Relaxed structures: Fm-3m MgO(100) on P-3m1 CaMg2As2(0001)

9 cells of MgO(100) on 5 of CaMg2As2(0001), with [001] along [11-20]; the film is strained by +3.6% and −0.3% in the plane and −0.6% along its normal. The learned potential PET-MAD placed the film on the substrate, for up to three pairs of terminations. DFT then relaxed up to 6 Å on each side of the interface, with the rest of the substrate held and the rest of the film rigid, and the same atoms of each slab alone.

The interface (30 As, 15 Ca, 111 Mg and 81 O atoms), relaxed in r2SCAN+rVV10:
237
Lattice="4.3354 0 0 -2.1677 18.773 0 0 0 51.84" pbc="T T F"
Mg 2.165 1.256 6.792
Mg -0.003 5.011 6.792
Mg 2.165 8.765 6.792
Mg -0.003 12.52 6.792
Mg 2.165 16.274 6.792
As -0.002 2.506 7.411
As 2.166 6.261 7.411
As -0.002 10.015 7.411
As 2.166 13.77 7.411
As -0.002 17.525 7.411
Ca 0.003 0.004 9.245
Ca 2.171 3.759 9.245
Ca 0.004 7.513 9.245
Ca 2.171 11.268 9.245
Ca 0.003 15.023 9.245
As 2.168 1.251 10.993
As 0 5.006 10.993
As 2.168 8.76 10.993
As 0 12.515 10.993
As 2.168 16.269 10.993
Mg 0 2.503 11.812
Mg 2.168 6.258 11.812
Mg 0 10.012 11.812
Mg 2.168 13.767 11.812
Mg 0 17.521 11.812
Mg 2.168 1.252 13.714
Mg 0 5.006 13.714
Mg 2.168 8.761 13.714
Mg 0 12.515 13.714
Mg 2.168 16.27 13.714
As 0 2.503 14.532
As 2.168 6.258 14.532
As 0 10.012 14.532
As 2.168 13.767 14.532
As 0 17.521 14.532
Ca 0 0 16.312
Ca 2.168 3.755 16.312
Ca 0 7.509 16.312
Ca 2.168 11.264 16.312
Ca 0 15.018 16.312
As 2.168 1.252 18.092
As 0 5.006 18.092
As 2.168 8.761 18.092
As 0 12.515 18.092
As 2.168 16.27 18.092
Mg 0 2.503 18.911
Mg 2.168 6.258 18.911
Mg 0 10.012 18.911
Mg 2.168 13.767 18.911
Mg 0 17.521 18.911
Mg 2.168 1.252 20.813
Mg 0 5.006 20.813
Mg 2.168 8.761 20.813
Mg 0 12.515 20.813
Mg 2.168 16.27 20.813
As 0 2.497 21.609
As 0 10.013 21.598
As -0.001 17.525 21.609
As 2.167 6.258 21.658
As 2.167 13.772 21.661
Ca 2.166 3.681 23.41
Ca -0.002 7.573 23.367
Ca 2.166 11.198 23.379
Ca -0.002 15.125 23.402
Ca 2.165 18.749 23.385
As 2.163 1.254 25.099
As 2.163 8.789 25.164
As -0.002 12.428 25.2
As -0.002 4.842 25.308
As 2.164 16.33 25.273
Mg 2.166 6.243 25.562
Mg 2.166 13.732 25.56
Mg -0.006 2.209 26.061
Mg -0.006 9.944 26.077
Mg -0.006 17.681 26.055
O -0.009 1.642 28.135
Mg 2.159 1.638 28.244
O -0.01 9.887 28.162
O -0.01 18.119 28.161
Mg -0.01 12.078 28.305
Mg -0.011 3.813 28.438
Mg 2.158 9.877 28.365
O 2.158 12.008 28.43
Mg 2.158 18.122 28.357
O 2.157 3.696 28.475
Mg -0.011 7.768 28.471
O 2.157 7.783 28.5
O -0.011 14.078 28.542
Mg -0.011 16.048 28.527
Mg 2.156 5.74 28.592
O -0.011 5.786 28.596
Mg 2.156 14.081 28.595
O 2.157 16.109 28.586
O 2.157 1.524 30.402
Mg -0.01 1.574 30.448
O 2.157 18.287 30.437
O -0.011 3.622 30.528
Mg 2.157 3.632 30.518
Mg 2.157 7.833 30.549
Mg -0.011 9.921 30.522
O 2.157 9.905 30.482
O -0.011 11.957 30.513
Mg 2.157 11.968 30.505
Mg -0.01 18.249 30.49
Mg -0.011 5.749 30.596
O 2.157 5.731 30.612
O -0.011 7.868 30.554
Mg -0.011 14.041 30.579
O 2.157 14.056 30.607
O -0.011 16.187 30.574
Mg 2.157 16.159 30.578
O -0.011 1.551 32.58
Mg 2.157 1.555 32.594
Mg -0.011 3.633 32.609
O 2.157 3.62 32.607
O -0.011 5.73 32.636
Mg 2.157 5.73 32.636
Mg -0.011 7.834 32.625
O 2.157 7.83 32.625
O -0.011 9.909 32.614
Mg 2.157 9.908 32.615
Mg -0.011 11.978 32.614
O 2.157 11.976 32.616
O -0.011 14.073 32.632
Mg 2.157 14.061 32.636
Mg -0.011 16.169 32.626
O 2.157 16.183 32.624
O -0.011 18.264 32.589
Mg 2.157 18.264 32.602
Mg -0.011 1.56 34.699
O 2.157 1.56 34.699
O -0.011 3.646 34.699
Mg 2.157 3.646 34.699
Mg -0.011 5.732 34.699
O 2.157 5.732 34.699
O -0.011 7.818 34.699
Mg 2.157 7.818 34.699
Mg -0.011 9.904 34.699
O 2.157 9.904 34.699
O -0.011 11.99 34.699
Mg 2.157 11.99 34.699
Mg -0.011 14.076 34.699
O 2.157 14.076 34.699
O -0.011 16.162 34.699
Mg 2.157 16.162 34.699
Mg -0.011 18.247 34.699
O 2.157 18.247 34.699
O -0.011 1.56 36.778
Mg 2.157 1.56 36.778
Mg -0.011 3.646 36.778
O 2.157 3.646 36.778
O -0.011 5.732 36.778
Mg 2.157 5.732 36.778
Mg -0.011 7.818 36.778
O 2.157 7.818 36.778
O -0.011 9.904 36.778
Mg 2.157 9.904 36.778
Mg -0.011 11.99 36.778
O 2.157 11.99 36.778
O -0.011 14.076 36.778
Mg 2.157 14.076 36.778
Mg -0.011 16.162 36.778
O 2.157 16.162 36.778
O -0.011 18.247 36.778
Mg 2.157 18.247 36.778
Mg -0.011 1.56 38.858
O 2.157 1.56 38.858
O -0.011 3.646 38.858
Mg 2.157 3.646 38.858
Mg -0.011 5.732 38.858
O 2.157 5.732 38.858
O -0.011 7.818 38.858
Mg 2.157 7.818 38.858
Mg -0.011 9.904 38.858
O 2.157 9.904 38.858
O -0.011 11.99 38.858
Mg 2.157 11.99 38.858
Mg -0.011 14.076 38.858
O 2.157 14.076 38.858
O -0.011 16.162 38.858
Mg 2.157 16.162 38.858
Mg -0.011 18.247 38.858
O 2.157 18.247 38.858
O -0.012 1.559 40.924
Mg 2.154 1.559 40.939
Mg -0.014 3.644 40.939
O 2.155 3.645 40.924
O -0.012 5.73 40.924
Mg 2.154 5.73 40.939
Mg -0.014 7.816 40.939
O 2.155 7.816 40.924
O -0.012 9.902 40.924
Mg 2.154 9.902 40.939
Mg -0.014 11.988 40.939
O 2.155 11.988 40.924
O -0.012 14.074 40.924
Mg 2.154 14.074 40.939
Mg -0.014 16.16 40.939
O 2.155 16.16 40.924
O -0.012 18.246 40.924
Mg 2.154 18.246 40.939
Mg -0.01 1.558 43.019
O 2.154 1.558 43
O -0.014 3.644 43
Mg 2.158 3.643 43.019
Mg -0.01 5.729 43.019
O 2.154 5.73 43
O -0.014 7.816 43
Mg 2.158 7.815 43.019
Mg -0.01 9.901 43.019
O 2.154 9.902 43
O -0.014 11.988 43
Mg 2.158 11.987 43.019
Mg -0.01 14.073 43.019
O 2.154 14.073 43
O -0.014 16.159 43
Mg 2.158 16.159 43.019
Mg -0.01 18.245 43.019
O 2.154 18.245 43
O -0.012 1.558 45.11
Mg 2.157 1.557 45.089
Mg -0.011 3.643 45.089
O 2.156 3.643 45.11
O -0.012 5.729 45.11
Mg 2.157 5.729 45.089
Mg -0.011 7.814 45.089
O 2.156 7.815 45.11
O -0.012 9.901 45.11
Mg 2.157 9.9 45.089
Mg -0.011 11.986 45.089
O 2.156 11.987 45.11
O -0.012 14.073 45.11
Mg 2.157 14.072 45.089
Mg -0.011 16.158 45.089
O 2.156 16.159 45.11
O -0.012 18.245 45.11
Mg 2.157 18.244 45.089

The strained slab of Fm-3m MgO(100) alone (81 Mg and 81 O atoms), relaxed in r2SCAN+rVV10:
162
Lattice="4.3354 0 0 -2.1677 18.773 0 0 0 30.24" pbc="T T F"
O -0.014 1.562 6.77
Mg 2.154 1.562 6.812
Mg -0.014 3.648 6.812
O 2.154 3.648 6.77
O -0.014 5.734 6.77
Mg 2.154 5.734 6.812
Mg -0.014 7.82 6.812
O 2.154 7.82 6.77
O -0.014 9.906 6.77
Mg 2.154 9.906 6.812
Mg -0.014 11.992 6.812
O 2.154 11.992 6.77
O -0.014 14.077 6.77
Mg 2.154 14.077 6.812
Mg -0.014 16.163 6.812
O 2.154 16.163 6.77
O -0.014 18.249 6.77
Mg 2.154 18.249 6.812
Mg -0.014 1.562 8.872
O 2.154 1.562 8.88
O -0.014 3.648 8.88
Mg 2.154 3.648 8.872
Mg -0.014 5.734 8.872
O 2.154 5.734 8.88
O -0.014 7.82 8.88
Mg 2.154 7.82 8.872
Mg -0.014 9.906 8.872
O 2.154 9.906 8.88
O -0.014 11.992 8.88
Mg 2.154 11.992 8.872
Mg -0.014 14.077 8.872
O 2.154 14.077 8.88
O -0.014 16.163 8.88
Mg 2.154 16.163 8.872
Mg -0.014 18.249 8.872
O 2.154 18.249 8.88
O -0.014 1.562 10.958
Mg 2.154 1.562 10.959
Mg -0.014 3.648 10.959
O 2.154 3.648 10.958
O -0.014 5.734 10.958
Mg 2.154 5.734 10.959
Mg -0.014 7.82 10.959
O 2.154 7.82 10.958
O -0.014 9.906 10.958
Mg 2.154 9.906 10.959
Mg -0.014 11.992 10.959
O 2.154 11.992 10.958
O -0.014 14.078 10.958
Mg 2.154 14.078 10.959
Mg -0.014 16.163 10.959
O 2.154 16.163 10.958
O -0.014 18.249 10.958
Mg 2.154 18.249 10.959
Mg -0.014 1.562 13.041
O 2.154 1.562 13.041
O -0.014 3.648 13.041
Mg 2.154 3.648 13.041
Mg -0.014 5.734 13.041
O 2.154 5.734 13.041
O -0.014 7.82 13.041
Mg 2.154 7.82 13.041
Mg -0.014 9.906 13.041
O 2.154 9.906 13.041
O -0.014 11.992 13.041
Mg 2.154 11.992 13.041
Mg -0.014 14.078 13.041
O 2.154 14.078 13.041
O -0.014 16.164 13.041
Mg 2.154 16.164 13.041
Mg -0.014 18.249 13.041
O 2.154 18.249 13.041
O -0.014 1.562 15.12
Mg 2.154 1.562 15.12
Mg -0.014 3.648 15.12
O 2.154 3.648 15.12
O -0.014 5.734 15.12
Mg 2.154 5.734 15.12
Mg -0.014 7.82 15.12
O 2.154 7.82 15.12
O -0.014 9.906 15.12
Mg 2.154 9.906 15.12
Mg -0.014 11.992 15.12
O 2.154 11.992 15.12
O -0.014 14.078 15.12
Mg 2.154 14.078 15.12
Mg -0.014 16.164 15.12
O 2.154 16.164 15.12
O -0.014 18.249 15.12
Mg 2.154 18.249 15.12
Mg -0.014 1.562 17.199
O 2.154 1.562 17.199
O -0.014 3.648 17.199
Mg 2.154 3.648 17.199
Mg -0.014 5.734 17.199
O 2.154 5.734 17.199
O -0.014 7.82 17.199
Mg 2.154 7.82 17.199
Mg -0.014 9.906 17.199
O 2.154 9.906 17.199
O -0.014 11.992 17.199
Mg 2.154 11.992 17.199
Mg -0.014 14.078 17.199
O 2.154 14.078 17.199
O -0.014 16.164 17.199
Mg 2.154 16.164 17.199
Mg -0.014 18.249 17.199
O 2.154 18.249 17.199
O -0.015 1.561 19.266
Mg 2.151 1.561 19.281
Mg -0.017 3.647 19.281
O 2.152 3.647 19.266
O -0.015 5.733 19.266
Mg 2.151 5.732 19.281
Mg -0.017 7.818 19.281
O 2.152 7.818 19.266
O -0.015 9.904 19.266
Mg 2.151 9.904 19.281
Mg -0.017 11.99 19.281
O 2.152 11.99 19.266
O -0.015 14.076 19.266
Mg 2.151 14.076 19.281
Mg -0.017 16.162 19.281
O 2.152 16.162 19.266
O -0.015 18.248 19.266
Mg 2.151 18.248 19.281
O 2.151 1.56 21.342
O -0.016 3.646 21.342
O 2.151 5.732 21.342
O -0.016 7.818 21.342
O 2.151 9.904 21.342
O -0.016 11.99 21.342
O 2.151 14.075 21.342
O -0.016 16.161 21.342
O 2.151 18.247 21.342
Mg -0.013 1.56 21.36
Mg 2.155 3.645 21.36
Mg -0.012 5.731 21.36
Mg 2.155 7.817 21.36
Mg -0.013 9.903 21.36
Mg 2.155 11.989 21.36
Mg -0.012 14.075 21.36
Mg 2.155 16.161 21.36
Mg -0.013 18.247 21.36
Mg 2.154 1.559 23.431
Mg -0.014 3.645 23.431
Mg 2.154 5.731 23.431
Mg -0.014 7.817 23.431
Mg 2.154 9.902 23.431
Mg -0.014 11.988 23.431
Mg 2.154 14.074 23.431
Mg -0.014 16.16 23.431
Mg 2.154 18.246 23.431
O -0.015 1.56 23.452
O 2.153 3.645 23.452
O -0.015 5.731 23.452
O 2.153 7.817 23.452
O -0.015 9.903 23.452
O 2.153 11.989 23.452
O -0.015 14.075 23.452
O 2.153 16.161 23.452
O -0.015 18.247 23.452
